Relaxed structures: Pm-3m BaNbO3(100) on Pmmn Cu3Sn(001)

4 cells of BaNbO3(100) on 3 of Cu3Sn(001), with [010] along [100]; the film is strained by +4.8% and +0.2% in the plane and −1.1% along its normal. The learned potential PET-MAD placed the film on the substrate, for up to three pairs of terminations. DFT then relaxed up to 6 Å on each side of the interface, with the rest of the substrate held and the rest of the film rigid, and the same atoms of each slab alone.

The strained slab of Pm-3m BaNbO3(100) alone (12 Ba, 12 Nb and 36 O atoms), relaxed in r2SCAN+rVV10:
60
Lattice="4.282 0 0 0 16.3784 0 0 0 24" pbc="T T F"
O 2.106 0.037 6.979
O 0.029 2.086 7.021
O 2.111 4.131 6.98
O 0.03 6.179 7.021
O 2.106 8.226 6.979
O 4.185 10.275 7.021
O 2.102 12.321 6.98
O 4.184 14.369 7.021
Nb 2.046 2.086 7.064
Nb 2.046 6.181 7.064
Nb 2.163 10.276 7.064
Nb 2.164 14.37 7.064
Ba 4.245 0.037 8.902
Ba 4.225 4.133 8.901
Ba 4.245 8.227 8.9
Ba 4.266 12.322 8.9
O 2.123 2.084 8.961
O 2.123 6.179 8.961
O 2.09 10.273 8.961
O 2.09 14.369 8.961
O 2.107 0.037 10.993
Nb 2.108 2.084 10.992
O 4.25 2.084 10.997
O 2.107 4.132 10.993
Nb 2.108 6.179 10.992
O 4.25 6.179 10.997
O 2.107 8.227 10.993
Nb 2.105 10.274 10.992
O 4.246 10.274 10.997
O 2.107 12.321 10.993
Nb 2.105 14.368 10.992
O 4.245 14.368 10.997
Ba 4.247 0.036 12.975
O 2.108 2.086 13.024
Ba 4.247 4.13 12.975
O 2.108 6.18 13.024
Ba 4.247 8.225 12.975
O 2.108 10.275 13.024
Ba 4.247 12.32 12.975
O 2.108 14.37 13.024
O 2.111 0.038 15.035
O 2.111 4.132 15.035
O 2.111 8.227 15.035
O 2.111 12.322 15.035
Nb 2.109 2.086 15.056
O 4.249 2.086 15.057
Nb 2.109 6.18 15.056
O 4.249 6.18 15.057
Nb 2.109 10.275 15.056
O 4.249 10.275 15.057
Nb 2.109 14.37 15.056
O 4.249 14.37 15.057
Ba 4.257 0.04 16.884
Ba 4.257 4.135 16.884
Ba 4.257 8.229 16.884
Ba 4.257 12.324 16.884
O 2.103 2.082 17.025
O 2.103 6.176 17.025
O 2.103 10.271 17.025
O 2.103 14.366 17.025

The interface (12 Ba, 54 Cu, 12 Nb, 36 O and 18 Sn atoms), relaxed in r2SCAN+rVV10:
132
Lattice="4.282 0 0 0 16.3784 0 0 0 40.32" pbc="T T F"
Sn 2.14 0.001 7.373
Sn 2.14 5.46 7.373
Sn 2.14 10.92 7.373
Cu 2.141 2.728 7.777
Cu 2.141 8.188 7.777
Cu 2.141 13.647 7.777
Cu 0.002 1.388 8.297
Cu 0 4.071 8.299
Cu 0.002 6.847 8.297
Cu 0 9.53 8.299
Cu 0.002 12.307 8.297
Cu 0 14.99 8.299
Cu 2.141 1.312 9.821
Cu 2.141 4.147 9.82
Cu 2.141 6.771 9.821
Cu 2.141 9.606 9.82
Cu 2.141 12.231 9.821
Cu 2.141 15.066 9.82
Cu 4.281 0.001 10.442
Cu 4.281 5.46 10.442
Cu 4.281 10.92 10.442
Sn 0.002 2.73 10.675
Sn 0.002 8.189 10.675
Sn 0.002 13.649 10.675
Sn 2.141 0 12.179
Sn 2.141 5.46 12.179
Sn 2.141 10.919 12.179
Cu 2.141 2.73 12.364
Cu 2.141 8.189 12.364
Cu 2.141 13.649 12.364
Cu 0 1.378 13.057
Cu 0 4.081 13.057
Cu 0 6.838 13.057
Cu 0 9.541 13.057
Cu 0 12.297 13.057
Cu 0 15 13.057
Cu 2.141 1.351 14.543
Cu 2.141 4.108 14.543
Cu 2.141 6.811 14.543
Cu 2.141 9.568 14.543
Cu 2.141 12.27 14.543
Cu 2.141 15.027 14.543
Cu 0 0.006 15.222
Cu 0 5.449 15.224
Cu 0 10.924 15.229
Sn 0 2.727 15.424
Sn 0 8.185 15.364
Sn 0 13.656 15.395
Sn 2.14 0.014 16.916
Sn 2.14 5.433 16.932
Sn 2.14 10.934 16.952
Cu 2.14 8.18 17.116
Cu 2.14 2.72 17.246
Cu 2.14 13.668 17.167
Cu 4.281 6.856 17.702
Cu 4.281 9.487 17.689
Cu 4.281 12.361 17.734
Cu 4.281 1.373 17.787
Cu 4.281 4.059 17.772
Cu 4.281 15.005 17.76
Cu 2.14 6.8 19.303
Cu 2.139 9.582 19.311
Cu 2.139 12.224 19.343
Cu 2.139 15.075 19.321
Cu 2.139 1.25 19.363
Cu 2.139 4.207 19.372
Cu 4.28 10.898 19.748
Cu 4.28 5.505 19.826
Cu 4.28 16.356 19.905
Sn 4.279 2.749 20.084
Sn 4.28 8.21 20.094
Sn 4.28 13.611 20.105
Ba 2.137 10.614 22.727
Ba 2.137 6.442 22.783
Ba 2.136 14.748 22.826
Ba 2.137 2.376 22.866
O 4.277 0.299 23.028
O 4.277 4.558 23.037
O 4.27 8.576 23.029
O 4.277 12.498 23.039
O 2.135 0.349 24.934
Nb 4.277 0.346 24.898
O 4.277 2.402 24.943
O 2.136 4.444 24.935
Nb 4.276 4.453 24.897
O 2.132 8.538 24.934
Nb 4.279 8.544 24.895
O 2.136 12.632 24.936
Nb 4.276 12.624 24.894
O 4.277 6.508 25.003
O 4.277 10.573 25.032
O 4.277 14.662 24.961
O 4.276 0.347 26.948
Ba 2.136 6.499 26.943
Ba 2.136 10.581 26.938
Ba 2.135 14.669 26.949
Ba 2.135 2.399 26.955
O 4.276 4.438 26.956
O 4.275 8.533 26.966
O 4.276 12.634 26.962
O 2.134 0.346 28.971
Nb 4.276 0.346 28.975
O 4.277 2.394 28.977
O 2.134 4.441 28.971
Nb 4.276 4.441 28.975
O 4.277 6.489 28.977
O 2.134 8.535 28.971
Nb 4.276 8.535 28.975
O 4.277 10.584 28.977
O 2.134 12.63 28.971
Nb 4.276 12.63 28.975
O 4.277 14.678 28.977
O 4.275 0.346 31.007
O 4.275 4.441 31.007
O 4.275 8.536 31.007
O 4.275 12.63 31.007
Ba 2.131 2.393 31.08
Ba 2.131 6.487 31.08
Ba 2.131 10.582 31.08
Ba 2.131 14.677 31.08
O 2.129 0.347 32.948
Nb 4.277 0.349 32.916
O 2.129 4.442 32.948
Nb 4.277 4.444 32.916
O 2.129 8.537 32.948
Nb 4.277 8.539 32.916
O 2.129 12.631 32.948
Nb 4.277 12.633 32.916
O 4.275 2.394 33
O 4.275 6.489 33
O 4.275 10.583 33
O 4.275 14.678 33

The strained slab of Pm-3m BaNbO3(100) alone (12 Ba, 12 Nb and 36 O atoms), relaxed in r2SCAN+rVV10:
60
Lattice="4.282 0 0 0 16.3784 0 0 0 24" pbc="T T F"
O 4.273 0.345 7.001
O 4.274 4.44 7.001
O 4.274 8.535 7.001
O 4.273 12.629 7.001
Ba 2.14 2.395 7.087
Ba 2.139 6.49 7.087
Ba 2.139 10.585 7.086
Ba 2.14 14.68 7.087
O 2.135 0.347 8.939
Nb 4.278 0.347 8.941
O 2.135 4.441 8.939
Nb 4.278 4.441 8.941
O 2.135 8.536 8.939
Nb 4.278 8.537 8.941
O 2.135 12.631 8.939
Nb 4.278 12.631 8.941
O 4.278 2.394 8.955
O 4.278 6.489 8.955
O 4.278 10.583 8.956
O 4.278 14.678 8.955
O 4.276 0.347 10.953
O 4.277 4.441 10.953
O 4.277 8.536 10.953
O 4.276 12.63 10.953
Ba 2.136 2.394 11.055
Ba 2.136 6.489 11.055
Ba 2.136 10.583 11.055
Ba 2.136 14.677 11.055
O 2.135 0.346 12.997
Nb 4.277 0.346 13.001
O 4.278 2.394 13.004
O 2.135 4.441 12.997
Nb 4.277 4.441 13.001
O 4.278 6.489 13.004
O 2.135 8.536 12.997
Nb 4.277 8.536 13.001
O 4.278 10.584 13.004
O 2.135 12.63 12.997
Nb 4.277 12.63 13.001
O 4.278 14.678 13.004
O 4.276 0.346 15.033
O 4.276 4.441 15.033
O 4.276 8.536 15.033
O 4.276 12.63 15.033
Ba 2.132 2.393 15.106
Ba 2.132 6.488 15.106
Ba 2.132 10.582 15.106
Ba 2.132 14.677 15.106
Nb 4.278 0.35 16.942
Nb 4.278 4.444 16.942
Nb 4.278 8.539 16.942
Nb 4.278 12.633 16.942
O 2.13 0.347 16.974
O 4.276 2.394 17.026
O 2.13 4.442 16.974
O 4.276 6.489 17.026
O 2.13 8.537 16.974
O 4.276 10.583 17.026
O 2.13 12.631 16.974
O 4.276 14.678 17.026
